Relaxed crystal structures

TlScCr2O8 (P-3m1), relaxed in r2SCAN:
{"group": "P-3m1", "cell": {"a": 5.571, "c": 7.455}, "sites": [["Tl", "1a", 0, 0, 0], ["Sc", "1b", 0, 0, 0.5], ["Cr", "2d", "1/3", "2/3", 0.2586], ["O", "2d", "1/3", "2/3", 0.0445], ["O", "6i", 0.1712, 0.8288, 0.33]]}

RbTlMo2O8 (P-3), relaxed in r2SCAN:
{"group": "P-3", "cell": {"a": 5.74, "c": 7.858}, "sites": [["Rb", "1a", 0, 0, 0], ["Tl", "1b", 0, 0, 0.5], ["Mo", "2d", "1/3", "2/3", 0.2565], ["O", "2d", "1/3", "2/3", 0.0377], ["O", "6g", 0.0881, 0.338, 0.3255]]}

Rb3TlY2O6 (C2/m), relaxed in r2SCAN:
{"group": "C2/m", "cell": {"a": 6.021, "b": 10.427, "c": 6.809, "beta": 107.1}, "sites": [["Tl", "2a", 0, 0, 0], ["Y", "4g", 0, 0.3332, 0], ["Rb", "2d", 0, 0.5, 0.5], ["Rb", "4h", 0, 0.1637, 0.5], ["O", "4i", 0.7199, 0, 0.1805], ["O", "8j", 0.2305, 0.1703, 0.1813]]}

Rb2TlReO6 (Fm-3m), relaxed in r2SCAN:
{"group": "Fm-3m", "cell": {"a": 8.297}, "sites": [["Tl", "4a", 0, 0, 0], ["Re", "4b", 0.5, 0.5, 0.5], ["Rb", "8c", 0.25, 0.25, 0.25], ["O", "24e", 0.2738, 0, 0]]}

K2TlReO6 (Fm-3m), relaxed in r2SCAN:
{"group": "Fm-3m", "cell": {"a": 8.206}, "sites": [["Tl", "4a", 0, 0, 0], ["Re", "4b", 0.5, 0.5, 0.5], ["K", "8c", 0.25, 0.25, 0.25], ["O", "24e", 0.2722, 0, 0]]}
